Relaxed point defects in In2SnS (I-42d)

Each is one defect in a periodic cell, named by the atoms that it adds and removes. Nearby atoms may have rearranged, and its site needn't be the most stable one. Unless it was free, the lattice is the bulk crystal's, which may come from another functional.

One S vacancy (In24S11Sn12, charge +2), relaxed in r2SCAN+rVV10:
47
Lattice="3.0978 -9.2935 -6.3632 3.0978 9.2935 -6.3632 9.2935 -3.0978 6.3632" pbc="T T T"
Sn 6.017 -3.129 -9.733
In 7.866 -1.6 -8.417
In 4.37 1.572 -8.337
In 4.692 -4.756 -7.924
S 6.251 -6.164 -6.354
Sn 9.108 -2.93 -6.351
Sn 3.16 -3.076 -6.343
Sn 9.299 2.981 -6.295
In 4.805 -7.792 -4.89
In 13.758 -4.554 -4.917
In 10.887 -1.406 -4.919
In 4.757 4.662 -4.835
In 7.645 -4.635 -4.729
In 4.577 -1.786 -4.365
In 7.799 1.763 -4.332
S 12.203 -3.095 -3.383
S 6.294 -9.282 -3.332
Sn 3.206 -6.251 -3.251
Sn 9.308 -6.184 -3.154
S 12.411 3.04 -3.173
Sn 9.298 6.158 -3.188
Sn 3.11 0.119 -3.065
S 6.146 3.257 -3.074
S 6.182 -3.241 -2.995
Sn 9.316 -0.123 -3.048
In 10.876 -10.718 -1.703
In 7.75 -7.875 -1.604
In 10.848 -4.538 -1.559
In 1.555 -1.703 -1.619
In 4.599 -4.681 -1.452
In 7.739 -1.757 -1.483
In 4.738 1.699 -1.5
In 10.817 1.689 -1.547
In 7.679 4.711 -1.482
S 9.352 -9.294 -0.064
S 3.115 -3.103 -0.02
Sn 6.295 0.029 0.027
Sn 12.392 -0.036 -0.01
S 9.231 3.15 -0.043
S 9.318 -3.149 0.071
In 4.639 -1.586 1.514
In 10.761 -7.777 1.58
In 7.865 -4.715 1.63
In 10.74 -1.571 1.596
In 7.896 1.599 1.627
S 9.349 0.04 3.164
Sn 9.305 -3.078 6.256

One S vacancy (In24S11Sn12, charge -2), relaxed in r2SCAN+rVV10:
47
Lattice="3.0978 -9.2935 -6.3632 3.0978 9.2935 -6.3632 9.2935 -3.0978 6.3632" pbc="T T T"
Sn 6.213 0.026 -12.64
Sn 6.288 -3.193 -9.625
Sn 6.078 3.143 -9.486
In 7.293 -1.049 -8.081
In 5.075 0.943 -7.994
In 4.649 -4.645 -7.923
Sn 9.059 -2.777 -6.539
Sn 3.325 2.763 -6.507
S 6.25 -6.103 -6.332
S 6.207 6.139 -6.339
Sn 3.375 -2.774 -6.229
Sn 9.025 2.801 -6.205
In 10.987 -1.493 -4.887
In 13.825 -4.744 -4.784
In 7.711 -4.475 -4.763
In 5.196 -1.041 -4.775
In 4.771 4.458 -4.826
In 4.736 -7.581 -4.748
In 7.251 1.055 -4.735
S 6.17 -9.237 -3.275
S 12.377 -3.104 -3.308
Sn 3.06 -0.12 -3.188
Sn 9.363 0.006 -3.2
S 12.365 3.11 -3.156
Sn 9.281 -6.129 -3.144
S 6.187 -3.079 -3.103
S 6.191 3.03 -3.123
Sn 9.235 6.215 -3.141
In 10.9 -10.753 -1.607
In 7.664 -7.804 -1.589
In 4.691 -4.62 -1.562
In 10.916 -4.522 -1.565
In 7.845 -1.699 -1.587
In 4.531 1.639 -1.594
In 7.601 4.612 -1.554
In 1.521 -1.681 -1.507
In 10.957 1.539 -1.544
S 9.406 -9.176 -0.071
Sn 6.198 -0.01 -0.082
S 9.256 3.076 -0.053
S 9.217 -3.219 0.085
In 10.875 -7.563 1.551
In 7.653 -4.78 1.631
In 10.752 -1.591 1.592
In 4.536 -1.53 1.559
In 7.771 1.558 1.586
S 9.299 0.048 3.165

One Sn vacancy (In24S12Sn11, charge +4), relaxed in r2SCAN+rVV10:
47
Lattice="3.0978 -9.2935 -6.3632 3.0978 9.2935 -6.3632 9.2935 -3.0978 6.3632" pbc="T T T"
Sn 6.442 -3.105 -9.529
Sn 6.016 3.071 -9.424
In 4.677 -4.635 -7.951
In 7.749 -1.329 -7.865
In 4.571 1.271 -7.886
S 6.18 -6.155 -6.415
Sn 3.113 -2.995 -6.391
Sn 9.236 -3.088 -6.337
S 12.446 -0.052 -6.319
S 6.168 -0.005 -6.287
Sn 9.339 3.054 -6.331
S 6.229 6.123 -6.347
In 10.955 -1.596 -4.782
In 7.657 1.52 -4.752
In 4.766 4.506 -4.838
In 7.554 -4.589 -4.742
In 4.664 -1.491 -4.683
In 5.094 -7.325 -4.387
In 13.542 -5.113 -4.447
S 6.226 -9.315 -3.191
Sn 9.246 -6.185 -3.21
S 12.366 -3.173 -3.232
S 6.119 -3.061 -3.161
Sn 9.321 -0.039 -3.206
Sn 3.048 0.25 -3.157
S 6.223 3.09 -3.207
Sn 9.298 6.018 -3.238
In 10.393 -10.308 -2.09
In 1.937 -1.934 -1.889
In 10.883 1.612 -1.652
In 7.798 -7.897 -1.556
In 4.709 -4.608 -1.583
In 10.747 -4.531 -1.578
In 7.741 -1.655 -1.622
In 7.651 4.561 -1.563
In 4.733 1.716 -1.529
S 9.324 3.111 -0.129
S 9.264 -3.078 0.002
Sn 12.348 -0.062 -0.035
Sn 6.219 -0.012 -0.009
In 10.833 -7.757 1.484
In 7.827 1.651 1.492
In 7.969 -4.701 1.556
In 4.582 -1.583 1.565
In 10.594 -1.488 1.556
S 9.375 -6.248 3.178
S 9.286 0.16 3.159

One Sn vacancy (In24S12Sn11, charge -4), loosely relaxed in r2SCAN+rVV10:
47
Lattice="3.0978 -9.2935 -6.3632 3.0978 9.2935 -6.3632 9.2935 -3.0978 6.3632" pbc="T T T"
Sn 6.09 -2.747 -9.845
S 9.362 -0.095 -9.398
In 4.633 -4.508 -8.22
In 4.698 1.513 -8.034
In 7.724 -1.552 -7.946
S 6.111 -6.053 -6.622
Sn 9.267 -3.206 -6.332
S 12.343 -0.155 -6.263
S 6.132 -0.036 -6.307
Sn 3.221 3.145 -6.345
In 4.612 -8.234 -5.407
In 14.081 -4.039 -5.371
In 7.555 -4.785 -4.813
In 7.619 1.545 -4.809
In 10.826 -1.594 -4.692
In 4.539 -1.548 -4.714
In 4.791 4.822 -4.739
Sn 3.288 -6.455 -3.464
S 12.356 3.003 -3.291
Sn 9.288 -6.261 -3.166
S 6.137 -3.114 -3.221
S 6.177 3.133 -3.199
S 12.284 -3.021 -3.067
Sn 9.191 -0.01 -3.131
Sn 2.822 -0.172 -2.947
In 4.572 -4.657 -1.692
In 4.523 1.655 -1.693
In 10.753 -4.482 -1.563
In 10.889 1.599 -1.631
In 7.83 4.573 -1.639
In 7.805 -7.98 -1.515
In 7.6 -1.619 -1.53
In 11.475 -10.902 -1.024
In 1.15 -1.56 -0.954
S 9.414 3.126 -0.088
Sn 12.283 -6.255 -0.04
Sn 6.213 -6.201 -0.044
S 9.233 -3.036 0.027
Sn 6.098 0.118 0.049
S 3.323 -3.062 0.119
In 7.948 1.643 1.486
In 10.708 -7.898 1.627
In 10.857 -1.537 1.613
In 7.765 -4.661 1.67
In 4.765 -1.564 1.841
S 9.367 0.111 2.99
Sn 6.545 -2.97 3.504

One Sn vacancy (In24S12Sn11, charge +2), relaxed in r2SCAN+rVV10:
47
Lattice="3.0978 -9.2935 -6.3632 3.0978 9.2935 -6.3632 9.2935 -3.0978 6.3632" pbc="T T T"
Sn 6.378 -3.162 -9.519
Sn 6.006 3.088 -9.399
In 4.607 -4.633 -7.96
In 7.729 -1.411 -7.856
In 4.56 1.223 -7.909
S 6.183 -6.129 -6.434
Sn 3.114 3.066 -6.392
S 6.101 6.269 -6.354
Sn 9.319 -3.107 -6.323
S 12.445 0.006 -6.287
S 6.125 -0.062 -6.235
In 7.724 1.44 -4.797
In 4.851 4.533 -4.79
In 7.555 -4.577 -4.743
In 11.138 -1.732 -4.742
In 4.53 -1.492 -4.529
In 5.139 -7.24 -4.351
S 12.658 -3.292 -3.39
Sn 9.354 -0.205 -3.279
S 6.219 -9.292 -3.179
Sn 9.269 -6.194 -3.235
S 6.251 2.97 -3.222
S 12.391 3.111 -3.155
Sn 9.264 6.038 -3.249
S 6.107 -3.074 -3.131
Sn 2.739 -0.015 -2.874
In 10.355 -10.293 -2.064
In 10.863 1.518 -1.756
In 10.912 -4.516 -1.749
In 7.773 -1.694 -1.57
In 4.613 1.616 -1.634
In 7.669 4.47 -1.579
In 7.769 -7.834 -1.527
In 4.55 -4.484 -1.533
In 0.993 -1.494 -1.158
S 9.39 3.043 -0.171
Sn 6.172 -6.138 0.021
Sn 12.388 -6.07 -0.009
S 9.365 -3.112 -0.034
Sn 6.232 0.031 -0.048
In 11.312 4.325 1.064
In 7.978 -4.656 1.537
In 4.577 -1.556 1.521
In 7.882 1.667 1.468
In 10.801 -7.647 1.59
In 10.74 -1.539 1.609
S 9.27 0.136 3.155

One Sn vacancy (In24S12Sn11, charge -2), loosely relaxed in r2SCAN+rVV10:
47
Lattice="3.0978 -9.2935 -6.3632 3.0978 9.2935 -6.3632 9.2935 -3.0978 6.3632" pbc="T T T"
Sn 6.262 -2.978 -9.554
S 9.325 0.006 -9.423
In 4.554 -4.598 -8.093
In 4.714 1.459 -8.102
In 7.79 -1.399 -7.86
S 6.13 -6.074 -6.561
Sn 3.158 3.081 -6.435
Sn 9.248 -3.196 -6.331
S 12.369 -0.054 -6.318
S 6.089 -0.036 -6.282
Sn 9.262 3.145 -6.332
In 4.624 -8.057 -5.355
In 14.306 -4.793 -5.342
In 7.52 -4.717 -4.767
In 10.977 -1.657 -4.795
In 7.635 1.492 -4.793
In 4.754 4.666 -4.775
In 4.505 -1.593 -4.656
Sn 3.266 -6.35 -3.438
S 12.573 -3.165 -3.399
Sn 9.27 -6.208 -3.179
S 6.111 -3.099 -3.168
Sn 9.278 -0.12 -3.223
S 6.19 3.077 -3.216
S 12.357 3.1 -3.197
Sn 2.766 -0.074 -2.971
In 10.889 -4.46 -1.717
In 10.869 1.583 -1.72
In 4.549 1.656 -1.661
In 7.774 4.615 -1.687
In 4.516 -4.59 -1.602
In 7.679 -1.65 -1.553
In 7.748 -7.872 -1.512
In 11.434 -10.75 -1.114
In 1.225 -1.182 -0.792
S 9.331 3.066 -0.146
Sn 12.234 -6.217 -0.019
S 9.279 -3.092 -0.024
Sn 6.114 0.047 0.002
S 3.14 -2.994 0.146
In 10.763 -1.532 1.549
In 7.855 1.611 1.509
In 10.646 -7.808 1.675
In 7.789 -4.612 1.689
In 4.685 -1.535 1.822
S 9.31 0.087 3.036
Sn 6.496 -2.919 3.486

One Sn vacancy (In24S12Sn11, charge +3, atomic moments summing to 0.5 μB), relaxed in r2SCAN+rVV10:
47
Lattice="3.0978 -9.2935 -6.3632 3.0978 9.2935 -6.3632 9.2935 -3.0978 6.3632" pbc="T T T"
Sn 6.228 -2.903 -9.734
Sn 6.201 2.945 -9.504
S 9.384 -0.108 -9.427
In 4.57 -4.53 -8.137
In 7.706 -1.48 -7.885
In 4.638 1.254 -7.927
S 6.125 -6.017 -6.607
Sn 3.175 3.027 -6.374
Sn 9.326 -3.114 -6.318
S 6.181 -0.054 -6.265
Sn 9.311 3.094 -6.286
S 6.225 6.14 -6.298
S 12.471 -0.084 -6.243
In 13.961 -4.334 -5.156
In 7.503 -4.559 -4.815
In 10.987 -1.636 -4.659
In 4.587 -1.507 -4.721
In 7.642 1.508 -4.745
In 4.735 4.588 -4.72
In 5.616 -7.105 -4.203
Sn 9.1 -6.291 -3.203
S 12.389 -3.214 -3.175
S 6.047 -3.074 -3.188
Sn 9.285 -0.057 -3.173
Sn 2.964 0.213 -3.16
S 6.189 3.058 -3.17
Sn 9.306 5.927 -3.175
S 12.49 2.956 -3.147
In 10.457 -10.465 -1.946
In 1.85 -1.919 -1.8
In 10.634 -4.521 -1.671
In 4.634 -4.603 -1.553
In 7.645 -1.66 -1.629
In 10.856 1.54 -1.567
In 4.625 1.723 -1.538
In 7.687 4.411 -1.491
In 7.764 -7.964 -1.404
Sn 12.311 -6.072 -0.107
S 9.197 -3.08 -0.003
Sn 6.14 0.001 -0.013
S 9.346 3.044 -0.032
In 10.94 -7.795 1.528
In 10.593 -1.489 1.488
In 7.784 1.643 1.489
In 8.012 -4.751 1.611
In 4.626 -1.606 1.645
S 9.212 0.109 3.122

One Sn vacancy (In24S12Sn11, charge -3, atomic moments summing to 0.5 μB), loosely relaxed in r2SCAN+rVV10:
47
Lattice="3.0978 -9.2935 -6.3632 3.0978 9.2935 -6.3632 9.2935 -3.0978 6.3632" pbc="T T T"
Sn 6.112 -2.799 -9.757
S 9.328 -0.049 -9.438
In 4.589 -4.544 -8.182
In 4.686 1.482 -8.034
In 7.744 -1.504 -7.933
S 6.117 -6.06 -6.605
Sn 3.189 3.124 -6.363
Sn 9.262 -3.2 -6.339
S 12.353 -0.11 -6.268
S 6.124 -0.041 -6.305
In 4.583 -8.13 -5.41
In 14.197 -4.27 -5.443
In 7.547 -4.762 -4.801
In 7.62 1.53 -4.803
In 4.547 -1.57 -4.716
In 10.881 -1.624 -4.72
In 4.757 4.781 -4.745
Sn 3.266 -6.422 -3.429
Sn 9.283 -6.241 -3.168
S 6.134 -3.112 -3.206
S 12.368 -3.074 -3.156
Sn 9.223 -0.043 -3.17
S 6.179 3.132 -3.218
S 12.377 3.052 -3.227
Sn 2.842 -0.121 -2.992
In 4.572 -4.639 -1.658
In 10.889 1.591 -1.663
In 4.55 1.663 -1.681
In 10.795 -4.472 -1.608
In 7.813 4.573 -1.643
In 7.777 -7.952 -1.529
In 7.64 -1.638 -1.55
In 11.369 -10.927 -0.994
In 1.28 -1.403 -0.913
S 9.387 3.095 -0.108
Sn 6.207 -6.192 -0.013
Sn 12.265 -6.242 -0.032
S 9.249 -3.059 0.017
Sn 6.128 0.094 0.021
S 3.27 -3.051 0.137
In 7.926 1.619 1.518
In 10.803 -1.526 1.599
In 10.695 -7.852 1.658
In 7.785 -4.654 1.682
In 4.732 -1.533 1.819
S 9.317 0.059 3.062
Sn 6.506 -2.962 3.477

One Sn vacancy (In24S12Sn11, charge +1, atomic moments summing to 0.5 μB), relaxed in r2SCAN+rVV10:
47
Lattice="3.0978 -9.2935 -6.3632 3.0978 9.2935 -6.3632 9.2935 -3.0978 6.3632" pbc="T T T"
Sn 6.092 -2.794 -9.824
Sn 5.983 2.995 -9.44
In 4.526 -4.565 -8.197
In 7.646 -1.478 -7.939
In 4.481 1.302 -7.805
S 6.13 -6.093 -6.508
Sn 9.308 -3.105 -6.379
Sn 9.321 3.011 -6.399
S 12.394 -0.106 -6.309
S 6.096 -0.06 -6.233
Sn 3.1 3.141 -6.249
In 14.535 -4.283 -5.728
In 7.604 -4.649 -4.805
In 7.613 1.511 -4.786
In 10.976 -1.654 -4.669
In 4.786 4.746 -4.707
In 4.585 -1.571 -4.609
In 5.011 -7.356 -4.537
S 6.186 -9.31 -3.276
Sn 9.294 -6.177 -3.176
S 6.148 -3.126 -3.161
Sn 9.267 -0.058 -3.212
S 12.416 2.996 -3.205
S 6.177 3.086 -3.215
Sn 9.329 6.107 -3.227
S 12.406 -3.147 -3.135
Sn 2.874 -0.017 -2.981
In 7.814 -7.949 -1.614
In 4.65 -4.629 -1.617
In 10.815 -4.464 -1.603
In 7.741 -1.693 -1.586
In 10.842 1.566 -1.622
In 4.626 1.652 -1.608
In 7.745 4.499 -1.615
In 1.327 -1.744 -1.353
In 10.798 -11.06 -1.32
S 9.483 3.211 -0.124
Sn 12.357 -6.141 -0.028
S 3.206 -3.119 0.023
S 9.283 -3.088 0.041
Sn 6.319 0.12 -0.038
In 10.774 -7.788 1.518
In 4.688 -1.471 1.546
In 7.89 -4.742 1.567
In 7.976 1.692 1.574
In 10.668 -1.511 1.683
S 9.172 -0.079 3.328

One Sn vacancy (In24S12Sn11, charge -1, atomic moments summing to 0.5 μB), loosely relaxed in r2SCAN+rVV10:
47
Lattice="3.0978 -9.2935 -6.3632 3.0978 9.2935 -6.3632 9.2935 -3.0978 6.3632" pbc="T T T"
Sn 6.337 -3.02 -9.496
S 9.249 0.039 -9.513
In 4.563 -4.603 -8.078
In 4.67 1.408 -8.032
In 7.82 -1.359 -7.847
S 6.121 -6.083 -6.534
Sn 3.161 3.088 -6.394
Sn 9.261 -3.171 -6.312
S 12.38 -0.056 -6.341
S 6.096 -0.036 -6.259
In 4.329 -7.814 -5.462
In 14.406 -4.878 -5.315
In 7.517 -4.694 -4.76
In 11.026 -1.669 -4.773
In 7.655 1.488 -4.788
In 4.806 4.645 -4.762
In 4.508 -1.582 -4.627
S 12.585 -3.19 -3.357
Sn 3.18 -6.308 -3.308
Sn 9.267 -6.188 -3.186
S 6.12 -3.083 -3.156
Sn 9.308 -0.122 -3.233
S 6.224 3.066 -3.192
S 12.354 3.117 -3.165
Sn 2.79 -0.044 -2.933
In 10.899 -4.473 -1.709
In 10.864 1.57 -1.691
In 7.737 -7.895 -1.585
In 4.56 -4.555 -1.573
In 7.728 -1.664 -1.559
In 4.586 1.657 -1.619
In 7.779 4.61 -1.646
In 11.339 -10.757 -1.235
In 1.098 -1.443 -1.06
S 9.369 3.085 -0.121
Sn 6.188 -6.18 0.009
Sn 12.261 -6.202 -0.008
S 9.311 -3.096 -0.015
Sn 6.175 0.04 0
S 3.143 -3 0.134
In 7.865 1.644 1.519
In 7.812 -4.618 1.637
In 10.76 -1.527 1.587
In 10.658 -7.796 1.652
In 4.646 -1.475 1.791
S 9.296 0.095 3.068
Sn 6.455 -2.955 3.411

One In vacancy (In23S12Sn12, charge -3), loosely relaxed in r2SCAN+rVV10:
47
Lattice="3.0978 -9.2935 -6.3632 3.0978 9.2935 -6.3632 9.2935 -3.0978 6.3632" pbc="T T T"
Sn 6.133 -2.884 -9.822
S 9.283 -0.133 -9.427
In 4.564 -4.561 -8.242
In 4.638 1.405 -8.036
In 7.718 -1.603 -7.945
S 6.011 -6.114 -6.626
Sn 3.212 3.106 -6.359
Sn 9.229 -3.254 -6.312
S 12.312 -0.194 -6.311
S 6.13 -0.076 -6.33
Sn 4.214 -8.079 -5.668
In 14.219 -4.102 -5.269
In 7.487 -4.835 -4.824
In 4.51 -1.549 -4.761
In 7.619 1.499 -4.803
In 4.844 4.74 -4.766
In 10.824 -1.656 -4.688
Sn 3.145 -6.477 -3.473
S 6.102 -3.133 -3.256
S 12.314 3.009 -3.311
Sn 9.228 -6.305 -3.19
S 6.2 3.088 -3.186
S 12.303 -3.13 -3.14
Sn 9.218 -0.038 -3.131
Sn 2.784 -0.206 -2.984
In 4.608 -4.726 -1.757
In 4.48 1.619 -1.726
In 7.743 -8.045 -1.577
In 10.715 -4.536 -1.61
In 7.585 -1.652 -1.582
In 10.883 1.596 -1.619
In 7.815 4.545 -1.591
In 11.261 -10.872 -1.18
In 1.146 -1.691 -1.039
Sn 6.2 -6.258 -0.06
Sn 12.252 -6.272 -0.068
S 9.444 3.153 -0.062
S 9.216 -3.059 -0.023
Sn 6.087 0.098 -0.011
S 3.34 -3.137 0.078
In 7.902 1.642 1.456
In 10.642 -7.882 1.586
In 7.766 -4.66 1.596
In 10.809 -1.558 1.598
In 4.704 -1.53 1.797
S 9.28 0.056 2.996
Sn 6.456 -3.024 3.415

One In vacancy (In23S12Sn12, charge -2, atomic moments summing to 0.5 μB), loosely relaxed in r2SCAN+rVV10:
47
Lattice="3.0978 -9.2935 -6.3632 3.0978 9.2935 -6.3632 9.2935 -3.0978 6.3632" pbc="T T T"
Sn 6.166 -2.897 -9.735
S 9.284 -0.099 -9.432
In 4.521 -4.548 -8.218
In 4.652 1.387 -8.067
In 7.742 -1.534 -7.916
S 6.008 -6.089 -6.622
Sn 9.291 3.031 -6.388
Sn 3.188 3.074 -6.397
Sn 9.208 -3.252 -6.314
S 12.332 -0.172 -6.312
S 6.1 -0.081 -6.314
Sn 4.309 -8.028 -5.692
In 14.252 -4.35 -5.353
In 7.479 -4.814 -4.79
In 7.59 1.492 -4.8
In 4.779 4.714 -4.788
In 10.864 -1.678 -4.724
In 4.512 -1.607 -4.737
Sn 3.186 -6.48 -3.475
Sn 9.233 -6.281 -3.172
S 12.374 -3.166 -3.228
S 6.094 -3.136 -3.218
Sn 9.214 -0.076 -3.18
S 12.335 3.026 -3.234
S 6.175 3.098 -3.205
Sn 2.81 -0.13 -3.02
In 4.596 -4.72 -1.709
In 4.512 1.646 -1.688
In 7.743 -8.019 -1.567
In 10.749 -4.501 -1.64
In 7.605 -1.66 -1.574
In 10.854 1.561 -1.648
In 7.785 4.56 -1.61
In 11.26 -10.859 -1.18
In 1.209 -1.582 -1.092
Sn 12.212 -6.258 -0.054
S 9.408 3.116 -0.085
S 9.217 -3.077 -0.013
Sn 6.103 0.085 -0.004
S 3.257 -3.117 0.067
In 7.883 1.637 1.487
In 10.646 -7.881 1.625
In 7.774 -4.675 1.629
In 10.767 -1.549 1.565
In 4.676 -1.526 1.784
S 9.272 0.046 3.027
Sn 6.443 -3.015 3.412

One interstitial S atom (In24S13Sn12, charge -2), loosely relaxed in r2SCAN+rVV10:
49
Lattice="3.0978 -9.2935 -6.3632 3.0978 9.2935 -6.3632 9.2935 -3.0978 6.3632" pbc="T T T"
Sn 6.154 3.048 -9.467
Sn 6.329 -3.112 -9.376
In 4.643 -4.772 -7.907
In 7.8 -1.233 -7.928
In 4.54 1.464 -7.879
Sn 9.415 -2.825 -6.442
S 6.16 6.164 -6.412
S 6.068 -6.212 -6.308
Sn 3.131 -3.083 -6.329
Sn 15.428 -3.127 -6.254
S 6.086 0.015 -6.346
In 7.787 -4.642 -4.995
In 7.615 1.53 -4.88
In 4.653 4.676 -4.864
In 4.704 -7.702 -4.773
In 4.708 -1.531 -4.695
In 10.958 -1.403 -4.67
In 13.911 -4.724 -4.585
S 6.177 3.126 -3.557
S 6.24 -9.224 -3.291
S 6.159 -3.129 -3.251
Sn 9.33 -6.163 -3.209
S 12.398 3.098 -3.166
S 12.37 -3.084 -3.138
Sn 3.082 0.049 -3.12
Sn 9.184 0.057 -3.122
Sn 9.339 6.127 -3.149
In 7.81 -7.823 -1.627
In 10.868 -4.583 -1.562
In 4.674 -4.541 -1.635
In 7.754 -1.825 -1.606
In 4.764 1.67 -1.639
In 10.783 1.696 -1.585
In 7.718 4.518 -1.606
In 10.865 -10.765 -1.546
In 1.508 -1.605 -1.54
S 6.243 3.092 -0.263
Sn 6.137 -0.268 -0.062
S 9.343 -9.26 0.007
Sn 6.214 -6.227 -0.05
S 9.367 -3.155 0.033
Sn 12.248 0.008 0.007
S 9.5 3.108 0.142
In 7.738 1.55 1.407
In 10.788 -7.749 1.62
In 7.866 -4.687 1.559
In 4.513 -1.686 1.631
In 10.679 -1.52 1.687
S 9.268 0.006 3.286

One interstitial S atom (In24S13Sn12, charge -1, atomic moments summing to 0.6 μB), loosely relaxed in r2SCAN+rVV10:
49
Lattice="3.0978 -9.2935 -6.3632 3.0978 9.2935 -6.3632 9.2935 -3.0978 6.3632" pbc="T T T"
Sn 6.148 -0.024 -12.62
Sn 6.279 -3.181 -9.444
Sn 6.149 3.082 -9.441
In 4.611 -4.77 -7.892
In 7.802 -1.422 -7.944
In 4.586 1.422 -7.878
Sn 9.399 -2.994 -6.352
S 6.151 -0.054 -6.388
S 6.037 -6.208 -6.275
Sn 3.104 -3.067 -6.326
In 7.693 -4.678 -4.87
In 7.632 1.524 -4.945
In 4.678 4.654 -4.905
In 4.678 -7.722 -4.712
In 4.743 -1.547 -4.712
In 10.986 -1.49 -4.673
In 13.9 -4.716 -4.613
S 6.199 3.109 -3.576
S 6.203 -9.265 -3.207
Sn 9.33 -6.175 -3.169
S 6.18 -3.08 -3.184
Sn 3.095 0.034 -3.151
Sn 9.218 0.058 -3.201
S 12.382 -3.114 -3.127
In 4.654 1.787 -1.689
In 7.806 4.442 -1.662
In 7.823 -7.866 -1.606
In 4.673 -4.514 -1.608
In 7.749 -1.684 -1.588
In 10.834 1.676 -1.643
In 10.858 -10.77 -1.537
In 10.822 -4.544 -1.527
In 1.519 -1.589 -1.542
S 6.221 3.113 -0.285
Sn 6.239 -6.212 -0.077
S 9.334 -9.294 0.032
S 3.077 -3.09 -0.043
S 9.31 -3.095 0.041
Sn 6.139 -0.08 -0.031
Sn 12.275 -0.017 -0.029
S 9.511 3.093 0.08
In 7.822 1.587 1.489
In 10.778 -7.745 1.627
In 7.835 -4.673 1.575
In 4.49 -1.582 1.599
In 10.691 -1.511 1.668
S 9.315 -6.158 3.186
Sn 6.207 -3.088 3.172
S 9.267 -0.002 3.275

One interstitial Sn atom (In24S12Sn13, charge +2), relaxed in r2SCAN+rVV10:
49
Lattice="3.0978 -9.2935 -6.3632 3.0978 9.2935 -6.3632 9.2935 -3.0978 6.3632" pbc="T T T"
Sn 6.116 -3.141 -9.588
In 7.681 -1.237 -8.331
In 4.492 1.517 -8.211
In 4.609 -4.739 -7.902
S 6.688 0.719 -6.979
S 6.211 -6.174 -6.392
Sn 9.064 -2.924 -6.395
S 6.172 6.158 -6.385
Sn 15.471 -3.111 -6.341
Sn 7.153 -0.965 -5.113
In 10.983 -1.562 -4.907
In 4.677 4.667 -4.858
In 4.744 -7.682 -4.842
In 13.764 -4.655 -4.81
In 7.655 -4.734 -4.721
In 7.941 2.005 -4.506
In 4.608 -1.864 -4.393
S 6.276 -9.216 -3.367
Sn 2.997 -6.142 -3.361
S 12.268 -3.137 -3.276
S 6.07 3.136 -3.155
S 12.267 3.089 -3.199
Sn 9.216 6.273 -3.168
Sn 9.357 -6.23 -3.149
Sn 9.333 -0.162 -3.141
Sn 2.984 -0.067 -3.102
S 6.146 -3.422 -2.949
In 10.899 -10.752 -1.623
In 7.793 -7.942 -1.643
In 10.805 -4.496 -1.557
In 1.42 -1.758 -1.555
In 7.666 -1.797 -1.556
In 4.572 1.593 -1.574
In 7.568 4.659 -1.635
In 4.482 -4.809 -1.463
In 10.721 1.748 -1.524
Sn 6.241 0.021 -0.059
Sn 12.333 -0.023 -0.074
S 9.336 -9.314 -0.043
Sn 6.432 -6.144 -0.047
Sn 12.38 -6.122 -0.004
S 9.313 -3.057 0.033
S 9.143 3.195 -0.047
In 10.641 -7.633 1.503
In 4.561 -1.555 1.457
In 7.848 -4.519 1.636
In 10.765 -1.548 1.605
In 7.861 1.525 1.589
S 9.327 0.009 3.169

One interstitial Sn atom (In24S12Sn13, charge +4), relaxed in r2SCAN+rVV10:
49
Lattice="3.0978 -9.2935 -6.3632 3.0978 9.2935 -6.3632 9.2935 -3.0978 6.3632" pbc="T T T"
Sn 6.248 -3.011 -9.665
In 4.666 1.935 -8.453
In 7.76 -1.281 -8.131
In 4.861 -4.616 -7.901
S 6.199 0.393 -6.822
Sn 9.112 -3.053 -6.492
S 6.35 -6.111 -6.353
S 6.265 6.103 -6.296
Sn 9.36 2.786 -6.103
Sn 3.834 -0.16 -5.973
In 13.927 -4.629 -4.973
In 10.91 -1.572 -5.029
In 4.861 -7.655 -4.864
In 4.716 4.556 -4.799
In 7.49 1.336 -4.673
In 7.719 -4.541 -4.632
In 3.998 -2.639 -3.818
Sn 3.34 -5.72 -3.516
S 12.528 -2.895 -3.518
S 6.272 -9.133 -3.232
Sn 9.233 -0.273 -3.239
S 6.203 3.094 -3.231
Sn 9.493 -6.079 -3.078
Sn 3.092 0.144 -3.118
S 12.295 2.999 -3.095
Sn 9.266 6.253 -3.099
S 6.273 -3.262 -2.813
In 10.97 -10.717 -1.665
In 10.909 -4.048 -1.748
In 7.827 -7.77 -1.602
In 1.631 -1.904 -1.614
In 10.635 1.504 -1.636
In 7.675 4.572 -1.594
In 4.831 1.72 -1.506
In 7.77 -1.695 -1.39
In 4.785 -4.78 -1.256
S 9.315 -9.354 -0.12
Sn 12.226 -6.215 -0.096
Sn 0.226 0.037 -0.143
S 9.307 3.139 -0.103
Sn 12.308 -0.15 0
Sn 6.269 0.049 0.141
S 9.276 -3.165 0.173
In 10.416 -7.693 1.476
In 4.54 -1.531 1.623
In 7.956 1.687 1.609
In 7.738 -4.676 1.711
In 10.504 -1.498 1.742
S 9.344 0.199 3.281
